Relaxed structures: P4mm BaTiO3(100) on Fdd2 Au2O3(110)

2 cells of BaTiO3(100) on 1 of Au2O3(110), with [010] along [001]; the film is strained by +3.0% and −3.2% in the plane and +0.7% along its normal. The learned potential PET-MAD placed the film on the substrate, for up to three pairs of terminations. DFT then relaxed up to 6 Å on each side of the interface, with the rest of the substrate held and the rest of the film rigid, and the same atoms of each slab alone.

The interface (24 Au, 10 Ba, 66 O and 10 Ti atoms), relaxed in r2SCAN+rVV10:
110
Lattice="3.8468 0 0 0 8.315 0 0 0 57.6" pbc="T T F"
O 0.167 3.611 6.921
Au 0.316 5.36 7.821
O 3.359 1.013 8.063
Au 2.754 2.865 8.241
O 2.236 5.011 8.285
O 0.481 6.811 9.306
Au 0.859 0.483 9.428
O 1.38 2.389 9.688
Au 1.891 5.619 10.243
O 2.157 0.024 10.872
O 3.134 4.237 10.882
Au 1.898 2.879 11.598
O 1.437 6.025 12.145
O 0.482 1.623 12.418
Au 0.94 7.958 12.358
O 2.405 3.504 13.463
Au 2.864 5.484 13.523
O 3.367 7.418 13.76
Au 3.825 2.235 14.268
O 1.222 0.893 14.979
O 0.26 5.05 14.979
Au 3.825 7.865 15.69
O 3.367 2.683 16.198
Au 2.864 4.617 16.435
O 2.405 6.597 16.494
O 0.482 0.162 17.54
Au 0.94 2.143 17.599
O 1.444 4.077 17.836
Au 1.902 7.209 18.344
O 2.184 1.709 19.055
O 3.146 5.867 19.055
Au 1.902 4.524 19.767
O 1.444 7.656 20.275
Au 0.94 1.275 20.512
O 0.482 3.256 20.571
O 2.405 5.136 21.616
Au 2.864 7.116 21.676
O 3.367 0.735 21.913
Au 3.825 3.868 22.421
O 1.222 2.525 23.132
O 0.26 6.683 23.132
Au 3.825 1.183 23.843
O 3.367 4.315 24.351
Au 2.864 6.249 24.588
O 2.405 8.229 24.648
O 0.526 1.798 25.67
Au 0.959 3.789 25.721
O 1.458 5.714 26.003
Au 1.946 0.531 26.495
O 2.209 3.346 27.138
O 3.102 7.493 27.299
Au 1.764 6.228 27.975
O 1.563 0.998 28.417
Au 0.971 2.882 28.575
O 0.331 4.838 28.6
O 2.068 6.968 29.822
Au 2.86 0.488 29.953
O 3.639 2.318 30.143
Au 3.751 4.902 30.547
O 1.8 4.539 30.816
O 3.562 0.292 31.923
Ba 1.626 2.392 32.182
Ba 1.664 6.773 32.405
O 3.613 4.727 32.575
O 1.642 0.585 34.33
O 3.579 2.601 34.381
Ti 3.579 4.446 34.383
O 1.666 4.677 34.531
O 3.574 6.918 34.453
Ti 3.568 0.405 34.558
O 3.572 0.52 36.417
Ba 1.654 2.565 36.427
Ba 1.655 6.587 36.422
O 3.584 4.636 36.484
O 1.655 0.551 38.45
O 1.655 4.709 38.45
Ti 3.58 0.329 38.452
O 3.579 2.681 38.45
Ti 3.58 4.487 38.452
O 3.579 6.838 38.45
O 3.579 0.498 40.452
Ba 1.656 2.489 40.452
O 3.579 4.656 40.452
Ba 1.656 6.647 40.452
Ti 3.58 0.329 42.456
O 1.655 0.551 42.454
O 3.579 2.681 42.455
Ti 3.58 4.487 42.456
O 1.655 4.709 42.454
O 3.579 6.838 42.455
O 3.579 0.498 44.457
Ba 1.656 2.489 44.457
O 3.579 4.656 44.457
Ba 1.656 6.647 44.457
Ti 3.573 0.331 46.431
O 3.58 2.686 46.444
Ti 3.573 4.489 46.431
O 3.58 6.844 46.444
O 1.659 0.559 46.452
O 1.659 4.717 46.452
O 3.581 0.506 48.445
O 3.581 4.664 48.445
Ba 1.657 2.496 48.525
Ba 1.657 6.653 48.525
Ti 3.578 0.338 50.33
Ti 3.578 4.496 50.33
O 3.583 2.741 50.403
O 3.583 6.899 50.403
O 1.661 0.594 50.515
O 1.661 4.751 50.515

The strained slab of P4mm BaTiO3(100) alone (10 Ba, 30 O and 10 Ti atoms), relaxed in r2SCAN+rVV10:
50
Lattice="3.8468 0 0 0 8.315 0 0 0 32" pbc="T T F"
O 0.099 0.56 6.995
Ba 2.023 2.526 7.028
O 0.099 4.717 6.995
Ba 2.023 6.683 7.028
Ti 0.099 0.402 8.9
O 2.022 0.59 8.931
O 0.099 2.696 8.899
Ti 0.099 4.56 8.9
O 2.022 4.748 8.931
O 0.099 6.854 8.899
O 0.099 0.549 10.945
O 0.099 4.706 10.945
Ba 2.022 2.543 10.957
Ba 2.022 6.701 10.957
Ti 0.099 0.383 12.935
O 2.022 0.605 12.934
O 0.098 2.734 12.934
Ti 0.099 4.54 12.935
O 2.022 4.762 12.934
O 0.098 6.892 12.934
O 0.099 0.552 14.936
Ba 2.023 2.543 14.936
O 0.099 4.709 14.936
Ba 2.023 6.7 14.936
Ti 0.099 0.383 16.94
O 2.022 0.605 16.938
O 0.098 2.734 16.939
Ti 0.099 4.54 16.94
O 2.022 4.762 16.938
O 0.098 6.892 16.939
O 0.099 0.552 18.941
Ba 2.023 2.543 18.941
O 0.099 4.709 18.941
Ba 2.023 6.7 18.941
Ti 0.093 0.385 20.915
O 2.026 0.613 20.936
O 0.1 2.74 20.928
Ti 0.093 4.543 20.915
O 2.026 4.771 20.936
O 0.1 6.897 20.928
O 0.101 0.56 22.929
O 0.101 4.718 22.929
Ba 2.023 2.55 23.009
Ba 2.023 6.707 23.009
Ti 0.097 0.392 24.814
Ti 0.097 4.55 24.814
O 0.103 2.795 24.887
O 0.103 6.953 24.887
O 2.027 0.647 24.999
O 2.027 4.805 24.999

The interface (24 Au, 10 Ba, 66 O and 10 Ti atoms), relaxed in r2SCAN+rVV10:
110
Lattice="3.8468 0 0 0 8.315 0 0 0 57.6" pbc="T T F"
O 0.167 3.611 7.035
Au 0.316 5.36 7.935
O 3.359 1.013 8.177
Au 2.754 2.865 8.355
O 2.236 5.011 8.399
O 0.481 6.811 9.42
Au 0.859 0.483 9.542
O 1.38 2.389 9.802
Au 1.891 5.619 10.357
O 2.157 0.024 10.986
O 3.134 4.237 10.996
Au 1.898 2.879 11.712
O 1.437 6.025 12.259
O 0.482 1.623 12.532
Au 0.94 7.958 12.472
O 2.405 3.504 13.577
Au 2.864 5.484 13.637
O 3.367 7.418 13.874
Au 3.825 2.235 14.382
O 1.222 0.893 15.093
O 0.26 5.05 15.093
Au 3.825 7.865 15.804
O 3.367 2.683 16.312
Au 2.864 4.617 16.549
O 2.405 6.597 16.609
O 0.482 0.162 17.654
Au 0.94 2.143 17.713
O 1.444 4.077 17.95
Au 1.902 7.209 18.458
O 2.184 1.709 19.169
O 3.146 5.867 19.169
Au 1.902 4.524 19.881
O 1.444 7.656 20.389
Au 0.94 1.275 20.625
O 0.482 3.256 20.685
O 2.405 5.136 21.73
Au 2.864 7.116 21.79
O 3.367 0.735 22.027
Au 3.825 3.868 22.535
O 1.222 2.525 23.246
O 0.26 6.683 23.246
Au 3.825 1.183 23.957
O 3.367 4.315 24.465
Au 2.864 6.249 24.702
O 2.405 8.229 24.762
O 0.507 1.789 25.796
Au 0.942 3.776 25.86
O 1.441 5.713 26.097
Au 1.928 0.525 26.612
O 2.149 3.335 27.321
O 3.147 7.506 27.361
Au 1.875 6.163 28.026
O 1.484 0.971 28.536
Au 0.857 2.872 28.741
O 0.347 4.875 28.706
O 2.442 6.796 29.901
Au 2.786 0.504 30.057
O 3.414 2.365 30.199
Au 0.167 5.621 30.554
O 1.518 4.288 30.942
O 3.101 0.018 32.094
O 0.839 6.33 32.41
Ti 1.177 3.599 32.571
Ti 1.193 8.143 32.613
O 1.2 1.79 32.695
O 3.183 3.842 32.885
O 1.231 8.038 34.434
Ba 3.123 5.859 34.531
Ba 3.132 1.813 34.602
O 1.237 3.927 34.717
O 1.216 1.879 36.617
Ti 1.214 3.733 36.587
O 1.209 6.136 36.602
O 3.14 8.12 36.557
O 3.144 3.957 36.663
Ti 1.214 7.934 36.672
Ba 3.141 1.747 38.611
O 1.217 3.914 38.611
Ba 3.141 5.905 38.611
O 1.217 8.071 38.611
O 1.217 1.938 40.613
Ti 1.218 3.744 40.614
O 3.14 3.967 40.613
O 1.217 6.096 40.613
Ti 1.218 7.902 40.614
O 3.14 8.124 40.613
Ba 3.141 1.747 42.615
O 1.217 3.914 42.615
Ba 3.141 5.905 42.615
O 1.217 8.071 42.615
O 1.217 1.938 44.618
Ti 1.218 3.744 44.619
O 3.14 3.967 44.617
O 1.217 6.096 44.618
Ti 1.218 7.902 44.619
O 3.14 8.124 44.617
Ba 3.142 1.743 46.595
O 1.217 3.911 46.601
Ba 3.142 5.901 46.595
O 1.217 8.068 46.601
O 3.139 3.95 48.618
O 3.139 8.107 48.618
O 1.217 1.898 48.66
Ti 1.22 3.762 48.654
O 1.217 6.056 48.66
Ti 1.22 7.919 48.654
Ba 3.145 1.725 50.523
Ba 3.145 5.882 50.523
O 1.215 3.925 50.554
O 1.215 8.082 50.554

The strained slab of P4mm BaTiO3(100) alone (10 Ba, 30 O and 10 Ti atoms), relaxed in r2SCAN+rVV10:
50
Lattice="3.8468 0 0 0 8.315 0 0 0 32" pbc="T T F"
O 3.145 4.007 7.009
O 3.145 8.165 7.009
O 1.222 1.996 7.112
O 1.222 6.154 7.112
Ti 1.221 3.753 7.183
Ti 1.221 7.91 7.183
Ba 3.145 1.752 8.985
Ba 3.145 5.91 8.985
O 1.222 3.917 9.065
O 1.222 8.075 9.065
O 1.221 1.934 11.07
Ti 1.221 3.743 11.082
O 3.145 3.964 11.063
O 1.221 6.092 11.07
Ti 1.221 7.9 11.082
O 3.145 8.122 11.063
Ba 3.145 1.743 13.057
O 1.221 3.909 13.057
Ba 3.145 5.9 13.057
O 1.221 8.067 13.057
O 1.22 1.934 15.06
Ti 1.221 3.74 15.061
O 3.144 3.962 15.059
O 1.22 6.092 15.06
Ti 1.221 7.898 15.061
O 3.144 8.12 15.059
Ba 3.145 1.743 17.062
O 1.221 3.909 17.062
Ba 3.145 5.9 17.062
O 1.221 8.067 17.062
O 1.22 1.934 19.065
Ti 1.221 3.74 19.066
O 3.144 3.962 19.064
O 1.22 6.092 19.065
Ti 1.221 7.898 19.066
O 3.144 8.12 19.064
Ba 3.146 1.739 21.042
O 1.221 3.906 21.047
Ba 3.146 5.897 21.042
O 1.221 8.064 21.047
O 1.221 1.894 23.106
Ti 1.223 3.757 23.1
O 3.143 3.946 23.065
O 1.221 6.051 23.106
Ti 1.223 7.915 23.1
O 3.143 8.103 23.065
Ba 3.149 1.72 24.97
O 1.218 3.921 25
Ba 3.149 5.878 24.97
O 1.218 8.078 25
